Relaxed structures from a DFT study of Sb on Ru's site at the top of the slip by 1/3[-12-10] on (10-10) in Ru (P63/mmc)

They can include metastable forms and reference structures, such as a clean host or a free molecule. Learned potentials proposed many of the starting structures, and made any amorphous part.

A guest at one site (Ru143Sb), relaxed in r2SCAN with the slip held:
144
Lattice="5.4086 -8.5252 0 5.4086 8.5252 0 0.2704 0 21.2724" pbc="T T T"
Ru 5.407 -5.329 0.713
Ru 2.704 -1.065 0.711
Ru 5.409 -1.065 0.713
Ru 8.113 -1.065 0.712
Ru 2.704 3.197 0.711
Ru 5.409 3.196 0.713
Ru 8.113 3.196 0.712
Ru 5.407 7.46 0.713
Ru 4.056 -3.197 1.489
Ru 6.761 -3.197 1.489
Ru 1.349 1.066 1.487
Ru 4.059 1.066 1.488
Ru 6.762 1.066 1.491
Ru 9.464 1.066 1.492
Ru 4.056 5.328 1.489
Ru 6.761 5.328 1.489
Ru 4.056 -5.327 3.041
Ru 6.761 -5.327 3.042
Ru 1.353 -1.067 3.042
Ru 4.056 -1.067 3.042
Ru 6.761 -1.066 3.042
Ru 9.465 -1.066 3.041
Ru 4.056 3.199 3.042
Ru 6.761 3.197 3.042
Ru 5.411 -7.46 3.836
Ru 2.705 -3.195 3.829
Ru 5.409 -3.197 3.823
Ru 8.113 -3.198 3.829
Ru 2.703 1.066 3.828
Ru 5.407 1.066 3.836
Ru 8.112 1.066 3.831
Ru 5.409 5.329 3.823
Ru 5.406 -5.326 5.391
Ru 2.705 -1.064 5.398
Ru 5.41 -1.069 5.39
Ru 8.113 -1.077 5.402
Ru 2.705 3.195 5.398
Ru 5.41 3.2 5.39
Ru 8.113 3.208 5.402
Ru 5.406 7.458 5.391
Ru 1.333 1.066 6.143
Ru 4.074 1.066 6.132
Ru 4.061 -3.209 6.182
Ru 6.758 -3.188 6.178
Ru 6.76 1.066 6.191
Ru 9.461 1.066 6.184
Ru 4.061 5.34 6.182
Ru 6.758 5.319 6.178
Ru 4.059 -5.324 7.675
Ru 6.757 -5.275 7.657
Ru 1.348 -1.119 7.657
Ru 4.062 -1.121 7.659
Ru 6.757 -1.077 7.67
Ru 9.467 -1.069 7.675
Ru 6.757 3.208 7.67
Ru 4.062 3.252 7.659
Ru 8.109 1.066 8.538
Ru 5.32 -7.46 8.589
Ru 2.703 -3.206 8.573
Ru 5.414 -3.195 8.589
Ru 8.112 -3.188 8.573
Sb 2.705 1.066 8.582
Ru 5.49 1.066 8.601
Ru 5.414 5.326 8.589
Ru 4.33 -5.345 10.24
Ru 7.006 -5.237 10.24
Ru 1.597 -1.156 10.24
Ru 4.353 -1.113 10.249
Ru 7.028 -1.052 10.233
Ru 9.739 -1.048 10.24
Ru 4.353 3.245 10.249
Ru 7.028 3.183 10.233
Ru 5.696 -7.46 11.135
Ru 2.979 -3.212 11.135
Ru 5.672 -3.197 11.137
Ru 8.387 -3.182 11.135
Ru 2.969 1.066 11.142
Ru 5.677 1.066 11.143
Ru 8.381 1.066 11.124
Ru 5.672 5.328 11.137
Ru 5.676 -5.329 12.615
Ru 2.975 -1.079 12.591
Ru 5.682 -1.064 12.614
Ru 8.382 -1.06 12.601
Ru 2.975 3.21 12.591
Ru 5.682 3.195 12.614
Ru 8.382 3.192 12.601
Ru 5.676 7.46 12.615
Ru 4.322 -3.198 13.404
Ru 7.034 -3.196 13.403
Ru 1.624 1.066 13.4
Ru 4.326 1.066 13.395
Ru 7.034 1.066 13.398
Ru 9.736 1.066 13.389
Ru 4.322 5.33 13.404
Ru 7.034 5.327 13.403
Ru 4.325 -5.331 14.969
Ru 7.033 -5.328 14.97
Ru 1.625 -1.066 14.97
Ru 4.324 -1.065 14.969
Ru 7.033 -1.063 14.972
Ru 9.734 -1.062 14.969
Ru 4.324 3.197 14.969
Ru 7.033 3.194 14.972
Ru 5.681 -7.46 15.749
Ru 5.679 -3.197 15.749
Ru 5.678 1.066 15.75
Ru 5.679 5.328 15.749
Ru 2.974 -3.197 15.751
Ru 8.383 -3.196 15.751
Ru 2.974 1.066 15.75
Ru 8.384 1.066 15.751
Ru 5.678 -5.328 17.302
Ru 2.975 -1.065 17.303
Ru 5.679 -1.067 17.302
Ru 8.384 -1.065 17.304
Ru 2.975 3.197 17.303
Ru 5.679 3.198 17.302
Ru 8.384 3.197 17.304
Ru 5.678 7.459 17.302
Ru 4.327 -3.197 18.083
Ru 7.031 -3.197 18.084
Ru 1.621 1.066 18.081
Ru 4.329 1.066 18.083
Ru 7.031 1.066 18.083
Ru 9.736 1.066 18.084
Ru 4.327 5.328 18.083
Ru 7.031 5.328 18.084
Ru 4.328 -5.328 19.646
Ru 7.031 -5.328 19.645
Ru 1.623 -1.066 19.645
Ru 4.326 -1.066 19.645
Ru 7.031 -1.066 19.646
Ru 9.736 -1.066 19.646
Ru 4.326 3.197 19.645
Ru 7.031 3.197 19.646
Ru 5.682 -7.46 20.42
Ru 2.975 -3.196 20.418
Ru 5.679 -3.197 20.42
Ru 8.383 -3.198 20.418
Ru 2.974 1.066 20.419
Ru 5.677 1.066 20.42
Ru 8.383 1.066 20.417
Ru 5.679 5.328 20.42

A guest at one site (Ru143Sb), relaxed in r2SCAN with the slip held:
144
Lattice="5.4086 -8.5252 0 5.4086 8.5252 0 0.2704 0 21.2724" pbc="T T T"
Ru 5.407 -5.328 0.706
Ru 2.704 -1.066 0.711
Ru 5.408 -1.065 0.71
Ru 8.113 -1.065 0.711
Ru 2.706 3.197 0.707
Ru 5.41 3.197 0.711
Ru 8.112 3.197 0.712
Ru 5.408 7.459 0.71
Ru 4.055 -3.199 1.488
Ru 6.761 -3.198 1.492
Ru 1.352 1.067 1.492
Ru 4.058 1.067 1.486
Ru 6.761 1.067 1.49
Ru 9.463 1.067 1.488
Ru 4.058 5.327 1.486
Ru 6.761 5.327 1.49
Ru 1.353 -1.068 3.043
Ru 4.057 -1.066 3.04
Ru 6.761 -1.063 3.043
Ru 9.465 -1.066 3.04
Ru 6.76 3.197 3.04
Ru 4.068 -5.328 3.052
Ru 6.76 -5.328 3.058
Ru 4.045 3.197 3.051
Ru 5.407 -7.467 3.825
Ru 2.707 -3.201 3.824
Ru 5.407 -3.189 3.825
Ru 8.114 -3.188 3.828
Ru 2.705 1.057 3.828
Ru 5.407 1.069 3.823
Ru 8.115 1.069 3.824
Ru 5.407 5.325 3.823
Ru 2.751 3.197 5.349
Ru 5.362 -5.328 5.355
Ru 2.714 -1.083 5.391
Ru 5.4 -1.052 5.388
Ru 8.123 -1.048 5.391
Ru 5.409 3.197 5.402
Ru 8.11 3.197 5.399
Ru 5.4 7.446 5.388
Ru 4.054 -3.196 6.195
Ru 6.764 -3.143 6.171
Ru 1.355 1.012 6.171
Ru 4.058 1.064 6.186
Ru 6.758 1.064 6.188
Ru 9.462 1.065 6.195
Ru 4.058 5.329 6.186
Ru 6.758 5.33 6.188
Ru 4.018 -5.328 7.693
Sb 6.746 -5.328 7.725
Ru 1.354 -1.073 7.671
Ru 4.067 -1.065 7.659
Ru 6.762 -1.059 7.671
Ru 9.476 -1.066 7.659
Ru 4.082 3.197 7.682
Ru 6.764 3.197 7.666
Ru 5.367 -7.557 8.604
Ru 2.693 -3.175 8.559
Ru 5.367 -3.1 8.604
Ru 8.163 -3.087 8.595
Ru 2.755 0.956 8.595
Ru 8.101 1.043 8.559
Ru 5.411 1.067 8.566
Ru 5.411 5.327 8.566
Ru 4.334 -5.328 10.249
Ru 1.611 -1.067 10.233
Ru 4.321 -1.06 10.232
Ru 7.019 -1.065 10.233
Ru 9.729 -1.071 10.232
Ru 4.338 3.197 10.245
Ru 7.039 3.197 10.228
Ru 7.041 -5.328 10.308
Ru 5.672 -7.458 11.143
Ru 2.977 -3.199 11.121
Ru 5.672 -3.198 11.143
Ru 8.389 -3.202 11.137
Ru 2.98 1.071 11.137
Ru 5.678 1.071 11.126
Ru 8.386 1.068 11.121
Ru 5.678 5.322 11.126
Ru 5.675 -5.328 12.617
Ru 2.972 -1.066 12.595
Ru 5.678 -1.064 12.599
Ru 8.38 -1.065 12.595
Ru 2.982 3.197 12.605
Ru 5.684 3.197 12.604
Ru 8.383 3.197 12.598
Ru 5.678 7.458 12.599
Ru 4.324 -3.194 13.399
Ru 7.032 -3.193 13.402
Ru 1.623 1.062 13.402
Ru 4.328 1.064 13.397
Ru 7.032 1.065 13.394
Ru 9.733 1.063 13.399
Ru 4.328 5.33 13.397
Ru 7.032 5.329 13.394
Ru 4.326 -5.328 14.972
Ru 7.031 -5.328 14.971
Ru 1.622 -1.067 14.966
Ru 4.326 -1.065 14.966
Ru 7.031 -1.064 14.966
Ru 9.735 -1.067 14.966
Ru 4.327 3.197 14.97
Ru 7.033 3.197 14.964
Ru 5.679 -7.46 15.749
Ru 2.974 -3.196 15.75
Ru 5.679 -3.196 15.749
Ru 8.383 -3.197 15.75
Ru 2.975 1.066 15.75
Ru 5.679 1.067 15.75
Ru 8.383 1.065 15.75
Ru 5.679 5.327 15.75
Ru 5.679 -5.328 17.301
Ru 2.974 -1.066 17.302
Ru 5.679 -1.066 17.302
Ru 8.383 -1.066 17.302
Ru 2.976 3.197 17.301
Ru 5.679 3.197 17.304
Ru 8.382 3.197 17.304
Ru 5.679 7.459 17.302
Ru 4.326 -3.197 18.081
Ru 7.031 -3.196 18.08
Ru 1.623 1.065 18.08
Ru 4.328 1.066 18.081
Ru 7.031 1.065 18.078
Ru 9.735 1.066 18.081
Ru 4.328 5.328 18.081
Ru 7.031 5.328 18.078
Ru 4.33 -5.328 19.647
Ru 7.031 -5.328 19.646
Ru 1.623 -1.066 19.642
Ru 4.327 -1.066 19.644
Ru 7.031 -1.065 19.642
Ru 9.735 -1.065 19.644
Ru 4.323 3.197 19.647
Ru 7.031 3.197 19.641
Ru 5.68 -7.461 20.418
Ru 2.976 -3.197 20.42
Ru 5.68 -3.196 20.418
Ru 8.381 -3.196 20.418
Ru 2.973 1.065 20.418
Ru 5.678 1.066 20.42
Ru 8.385 1.066 20.42
Ru 5.678 5.328 20.42

A guest at one site (Ru143Sb), relaxed in r2SCAN with the slip held:
144
Lattice="5.4086 -8.5252 0 5.4086 8.5252 0 0.2704 0 21.2724" pbc="T T T"
Ru 5.409 -5.326 0.708
Ru 2.704 -1.068 0.709
Ru 5.409 -1.064 0.706
Ru 8.112 -1.065 0.707
Ru 2.704 3.199 0.709
Ru 5.409 3.196 0.706
Ru 8.112 3.196 0.707
Ru 5.409 7.458 0.708
Ru 4.057 -3.196 1.484
Ru 6.761 -3.197 1.492
Ru 1.352 1.066 1.489
Ru 4.056 1.066 1.501
Ru 6.761 1.066 1.487
Ru 9.465 1.066 1.501
Ru 4.057 5.328 1.484
Ru 6.761 5.328 1.492
Ru 4.056 -5.324 3.036
Ru 6.76 -5.325 3.039
Ru 1.352 -1.069 3.039
Ru 4.057 -1.07 3.037
Ru 6.761 -1.065 3.044
Ru 9.465 -1.07 3.036
Ru 4.057 3.201 3.037
Ru 6.761 3.196 3.044
Ru 5.392 -7.46 3.778
Ru 2.706 -3.206 3.817
Ru 5.407 -3.187 3.817
Ru 8.114 -3.187 3.817
Ru 2.722 1.066 3.777
Ru 5.4 1.066 3.834
Ru 8.121 1.066 3.832
Ru 5.407 5.318 3.817
Ru 5.379 -5.274 5.39
Ru 2.734 -1.121 5.392
Ru 5.41 -1.079 5.402
Ru 8.111 -1.079 5.401
Ru 5.41 3.21 5.402
Ru 8.111 3.21 5.401
Ru 2.734 3.252 5.392
Ru 5.379 7.405 5.39
Ru 4.055 -3.199 6.206
Ru 6.76 -3.202 6.191
Sb 1.355 1.066 6.208
Ru 4.125 1.066 6.21
Ru 6.761 1.066 6.187
Ru 9.398 1.066 6.208
Ru 4.055 5.33 6.206
Ru 6.76 5.333 6.191
Ru 4.062 -5.325 7.678
Ru 6.76 -5.256 7.721
Ru 1.351 -1.137 7.721
Ru 4.05 -1.079 7.676
Ru 6.763 -1.068 7.669
Ru 9.47 -1.069 7.678
Ru 4.05 3.21 7.676
Ru 6.763 3.199 7.669
Ru 5.393 -7.46 8.623
Ru 2.703 -3.24 8.578
Ru 8.111 -3.154 8.578
Ru 5.398 -3.146 8.572
Ru 2.736 1.066 8.636
Ru 5.427 1.066 8.568
Ru 8.103 1.066 8.568
Ru 5.398 5.278 8.572
Ru 4.325 -5.305 10.238
Ru 4.327 -1.066 10.24
Ru 7.031 -1.053 10.232
Ru 9.734 -1.089 10.238
Ru 4.327 3.197 10.24
Ru 7.031 3.184 10.232
Ru 7.032 -5.387 10.251
Ru 1.624 -1.007 10.251
Ru 5.656 -7.46 11.149
Ru 2.967 -3.191 11.125
Ru 5.69 -3.203 11.121
Ru 8.375 -3.203 11.125
Ru 2.992 1.066 11.146
Ru 5.67 1.066 11.129
Ru 8.392 1.066 11.122
Ru 5.69 5.334 11.121
Ru 5.675 -5.327 12.602
Ru 2.98 -1.067 12.607
Ru 5.678 -1.067 12.599
Ru 8.383 -1.067 12.599
Ru 2.98 3.198 12.607
Ru 5.678 3.198 12.599
Ru 8.383 3.199 12.599
Ru 5.675 7.458 12.602
Ru 4.328 -3.198 13.392
Ru 7.032 -3.196 13.395
Ru 1.621 1.066 13.393
Ru 4.332 1.066 13.409
Ru 7.031 1.066 13.389
Ru 9.729 1.066 13.405
Ru 4.328 5.33 13.392
Ru 7.032 5.327 13.395
Ru 4.326 -5.328 14.966
Ru 7.031 -5.328 14.965
Ru 1.622 -1.066 14.965
Ru 4.328 -1.067 14.966
Ru 7.031 -1.067 14.966
Ru 9.735 -1.066 14.966
Ru 4.328 3.198 14.966
Ru 7.031 3.198 14.966
Ru 5.679 -7.46 15.749
Ru 2.975 -3.197 15.746
Ru 5.679 -3.197 15.748
Ru 8.383 -3.197 15.746
Ru 2.975 1.066 15.749
Ru 5.679 1.066 15.749
Ru 8.382 1.066 15.749
Ru 5.679 5.328 15.748
Ru 5.678 -5.328 17.3
Ru 2.975 -1.066 17.299
Ru 5.68 -1.066 17.3
Ru 8.383 -1.066 17.299
Ru 2.975 3.197 17.299
Ru 5.68 3.197 17.3
Ru 8.383 3.197 17.299
Ru 5.678 7.459 17.3
Ru 4.327 -3.197 18.079
Ru 7.031 -3.199 18.077
Ru 1.622 1.066 18.079
Ru 4.327 1.066 18.08
Ru 7.031 1.066 18.077
Ru 9.736 1.066 18.079
Ru 4.327 5.328 18.079
Ru 7.031 5.33 18.077
Ru 4.327 -5.329 19.643
Ru 7.032 -5.329 19.642
Ru 1.623 -1.065 19.642
Ru 4.326 -1.065 19.643
Ru 7.031 -1.066 19.643
Ru 9.736 -1.065 19.643
Ru 4.326 3.196 19.643
Ru 7.031 3.198 19.643
Ru 5.679 -7.46 20.414
Ru 2.975 -3.197 20.415
Ru 5.678 -3.197 20.415
Ru 8.384 -3.197 20.415
Ru 2.975 1.066 20.414
Ru 5.68 1.066 20.416
Ru 8.383 1.066 20.417
Ru 5.678 5.328 20.415

A guest at one site (Ru143Sb), relaxed in r2SCAN with the slip held:
144
Lattice="5.4086 -8.5252 0 5.4086 8.5252 0 0.2704 0 21.2724" pbc="T T T"
Ru 5.346 -5.328 0.701
Ru 2.704 -1.059 0.717
Ru 5.409 -1.066 0.702
Ru 8.113 -1.073 0.717
Sb 2.704 3.197 0.711
Ru 5.471 3.197 0.7
Ru 8.113 3.197 0.724
Ru 5.409 7.46 0.702
Ru 4.054 -3.189 1.498
Ru 6.734 -3.14 1.517
Ru 1.326 1.009 1.517
Ru 4.083 1.009 1.517
Ru 6.764 1.058 1.498
Ru 9.462 1.057 1.498
Ru 6.764 5.336 1.498
Ru 4.083 5.385 1.517
Ru 4.06 -5.328 3.054
Ru 6.743 -5.328 3.111
Ru 1.353 -1.08 3.067
Ru 4.056 -1.08 3.066
Ru 6.762 -1.051 3.067
Ru 9.464 -1.051 3.066
Ru 4.074 3.197 3.11
Ru 6.758 3.197 3.054
Ru 5.408 -7.465 3.848
Ru 2.704 -3.194 3.839
Ru 5.408 -3.191 3.848
Ru 8.113 -3.192 3.84
Ru 2.704 1.061 3.84
Ru 5.409 1.06 3.848
Ru 8.113 1.063 3.839
Ru 5.409 5.334 3.848
Ru 5.41 -5.328 5.402
Ru 2.704 -1.065 5.409
Ru 5.408 -1.066 5.418
Ru 8.113 -1.066 5.409
Ru 2.705 3.197 5.413
Ru 5.408 3.197 5.403
Ru 8.113 3.197 5.411
Ru 5.408 7.46 5.418
Ru 4.055 -3.196 6.213
Ru 6.759 -3.197 6.21
Ru 1.351 1.066 6.21
Ru 4.058 1.066 6.21
Ru 6.762 1.065 6.212
Ru 9.464 1.065 6.213
Ru 4.058 5.328 6.21
Ru 6.762 5.329 6.212
Ru 4.055 -5.328 7.679
Ru 6.76 -5.328 7.682
Ru 1.354 -1.064 7.682
Ru 4.055 -1.065 7.682
Ru 6.762 -1.067 7.682
Ru 9.463 -1.067 7.682
Ru 4.057 3.197 7.682
Ru 6.763 3.197 7.679
Ru 5.408 -7.458 8.566
Ru 2.705 -3.197 8.568
Ru 5.408 -3.198 8.566
Ru 8.112 -3.199 8.568
Ru 2.704 1.068 8.568
Ru 5.41 1.069 8.567
Ru 8.113 1.066 8.568
Ru 5.41 5.325 8.567
Ru 4.327 -5.328 10.235
Ru 7.03 -5.328 10.234
Ru 1.622 -1.064 10.236
Ru 4.328 -1.065 10.235
Ru 7.031 -1.067 10.236
Ru 9.736 -1.066 10.235
Ru 4.328 3.197 10.232
Ru 7.029 3.197 10.235
Ru 5.678 -7.46 11.12
Ru 2.975 -3.197 11.118
Ru 5.678 -3.197 11.12
Ru 8.384 -3.198 11.12
Ru 2.975 1.067 11.12
Ru 5.679 1.066 11.121
Ru 8.383 1.065 11.118
Ru 5.679 5.328 11.121
Ru 5.68 -5.328 12.593
Ru 2.975 -1.065 12.591
Ru 5.679 -1.066 12.594
Ru 8.383 -1.066 12.591
Ru 2.975 3.197 12.593
Ru 5.678 3.197 12.595
Ru 8.383 3.197 12.589
Ru 5.679 7.46 12.594
Ru 4.327 -3.197 13.387
Ru 7.032 -3.196 13.386
Ru 1.623 1.065 13.386
Ru 4.326 1.064 13.386
Ru 7.031 1.065 13.387
Ru 9.735 1.065 13.387
Ru 4.326 5.329 13.386
Ru 7.031 5.329 13.387
Ru 4.326 -5.328 14.959
Ru 7.031 -5.328 14.954
Ru 1.623 -1.066 14.958
Ru 4.326 -1.067 14.958
Ru 7.032 -1.065 14.958
Ru 9.735 -1.065 14.958
Ru 4.327 3.197 14.954
Ru 7.032 3.197 14.957
Ru 5.677 -7.457 15.737
Ru 2.975 -3.199 15.739
Ru 5.677 -3.199 15.737
Ru 8.383 -3.197 15.741
Ru 2.975 1.066 15.741
Ru 5.681 1.068 15.737
Ru 8.383 1.067 15.739
Ru 5.681 5.326 15.737
Ru 5.686 -5.328 17.302
Ru 2.975 -1.07 17.29
Ru 5.679 -1.066 17.288
Ru 8.383 -1.062 17.29
Ru 2.974 3.197 17.298
Ru 5.673 3.197 17.302
Ru 8.383 3.197 17.283
Ru 5.679 7.459 17.288
Ru 4.328 -3.2 18.071
Ru 7.028 -3.188 18.071
Ru 1.62 1.056 18.071
Ru 4.33 1.057 18.07
Ru 7.03 1.069 18.072
Ru 9.736 1.069 18.071
Ru 4.33 5.337 18.07
Ru 7.03 5.325 18.072
Ru 4.33 -5.328 19.642
Ru 6.99 -5.328 19.596
Ru 1.612 -1.083 19.636
Ru 4.337 -1.083 19.636
Ru 7.021 -1.048 19.636
Ru 9.746 -1.049 19.636
Ru 4.368 3.197 19.595
Ru 7.028 3.197 19.641
Ru 5.678 -7.47 20.418
Ru 2.975 -3.195 20.419
Ru 5.678 -3.187 20.418
Ru 8.383 -3.136 20.388
Ru 2.975 1.004 20.388
Ru 5.68 1.056 20.418
Ru 8.383 1.064 20.419
Ru 5.68 5.338 20.418

A guest at one site (Ru143Sb), relaxed in r2SCAN with the slip held:
144
Lattice="5.4086 -8.5252 0 5.4086 8.5252 0 0.2704 0 21.2724" pbc="T T T"
Ru 2.705 -1.079 0.731
Ru 5.408 -1.053 0.731
Ru 8.114 -1.053 0.731
Ru 5.403 3.197 0.717
Ru 8.119 3.197 0.717
Ru 5.408 7.447 0.731
Ru 5.387 -5.328 0.779
Ru 2.725 3.197 0.778
Ru 4.056 -3.192 1.511
Ru 6.761 -3.192 1.502
Ru 1.352 1.061 1.502
Ru 4.057 1.06 1.511
Ru 6.761 1.064 1.502
Ru 9.464 1.061 1.511
Ru 4.057 5.334 1.511
Ru 6.761 5.33 1.502
Ru 4.058 -5.328 3.047
Ru 4.054 3.197 3.046
Ru 6.761 -5.328 3.058
Ru 1.352 -1.064 3.054
Ru 4.057 -1.066 3.062
Ru 6.761 -1.067 3.054
Ru 9.465 -1.065 3.062
Ru 6.761 3.197 3.061
Ru 5.408 -7.461 3.841
Ru 2.703 -3.198 3.843
Ru 5.408 -3.195 3.841
Ru 8.113 -3.195 3.841
Ru 2.705 1.064 3.841
Ru 5.41 1.066 3.841
Ru 8.111 1.066 3.843
Ru 5.41 5.328 3.841
Ru 5.406 -5.328 5.416
Ru 2.705 -1.066 5.412
Ru 5.408 -1.066 5.412
Ru 8.114 -1.066 5.412
Ru 2.707 3.197 5.415
Ru 5.41 3.197 5.411
Ru 8.111 3.197 5.413
Ru 5.408 7.46 5.412
Ru 4.057 -3.197 6.206
Ru 6.761 -3.197 6.204
Ru 1.352 1.066 6.204
Ru 4.056 1.066 6.205
Ru 6.761 1.065 6.204
Ru 9.465 1.066 6.206
Ru 4.056 5.328 6.205
Ru 6.761 5.329 6.204
Ru 4.055 -5.328 7.679
Ru 6.761 -5.328 7.676
Ru 1.352 -1.064 7.68
Ru 4.057 -1.065 7.679
Ru 6.761 -1.068 7.68
Ru 9.465 -1.066 7.679
Ru 4.057 3.197 7.678
Ru 6.76 3.197 7.68
Ru 5.41 -7.459 8.564
Ru 2.705 -3.197 8.564
Ru 5.41 -3.197 8.564
Ru 8.111 -3.198 8.565
Ru 2.703 1.067 8.565
Ru 5.408 1.066 8.565
Ru 8.113 1.066 8.564
Ru 5.408 5.328 8.565
Ru 4.329 -5.328 10.233
Ru 7.032 -5.328 10.231
Ru 1.622 -1.066 10.228
Ru 4.326 -1.066 10.231
Ru 7.03 -1.066 10.228
Ru 9.735 -1.065 10.231
Ru 4.326 3.197 10.233
Ru 7.032 3.197 10.227
Ru 5.68 -7.461 11.117
Ru 2.974 -3.197 11.116
Ru 5.68 -3.196 11.117
Ru 8.383 -3.196 11.117
Ru 2.974 1.064 11.117
Ru 5.68 1.065 11.116
Ru 8.383 1.066 11.116
Ru 5.68 5.329 11.116
Ru 5.68 -5.328 12.586
Ru 2.974 -1.066 12.59
Ru 5.679 -1.065 12.591
Ru 8.383 -1.065 12.59
Ru 2.974 3.197 12.585
Ru 5.682 3.197 12.589
Ru 8.38 3.197 12.591
Ru 5.679 7.459 12.591
Ru 4.325 -3.199 13.381
Ru 7.031 -3.197 13.386
Ru 1.622 1.065 13.386
Ru 4.329 1.068 13.381
Ru 7.031 1.067 13.384
Ru 9.733 1.068 13.381
Ru 4.329 5.326 13.381
Ru 7.031 5.327 13.384
Ru 7.031 3.197 14.946
Ru 4.336 -5.328 14.963
Ru 7.031 -5.328 14.963
Ru 1.623 -1.071 14.953
Ru 4.327 -1.065 14.95
Ru 7.031 -1.06 14.953
Ru 9.735 -1.066 14.95
Ru 4.318 3.197 14.962
Ru 5.676 -7.47 15.736
Ru 2.976 -3.201 15.736
Ru 5.676 -3.187 15.736
Ru 8.386 -3.187 15.736
Ru 2.977 1.056 15.736
Ru 5.678 1.069 15.736
Ru 8.384 1.069 15.736
Ru 5.678 5.325 15.736
Ru 5.64 -5.328 17.249
Ru 3.014 3.197 17.248
Ru 2.986 -1.084 17.288
Ru 5.668 -1.047 17.288
Ru 8.394 -1.048 17.288
Ru 5.676 3.197 17.295
Ru 8.386 3.197 17.295
Ru 5.668 7.441 17.288
Ru 7.031 -3.133 18.045
Ru 1.623 1.002 18.045
Ru 4.326 -3.187 18.078
Ru 4.328 1.056 18.078
Ru 7.031 1.063 18.078
Ru 9.734 1.055 18.078
Ru 4.328 5.338 18.078
Ru 7.031 5.33 18.078
Ru 4.263 -5.328 19.633
Sb 7.031 -5.328 19.638
Ru 1.623 -1.058 19.648
Ru 4.327 -1.066 19.633
Ru 7.031 -1.073 19.648
Ru 9.735 -1.066 19.633
Ru 4.391 3.197 19.632
Ru 7.031 3.197 19.655
Ru 5.652 -7.514 20.443
Ru 2.971 -3.187 20.422
Ru 5.652 -3.143 20.443
Ru 8.41 -3.143 20.442
Ru 3.001 1.011 20.442
Ru 5.683 1.056 20.422
Ru 8.38 1.056 20.422
Ru 5.683 5.338 20.422
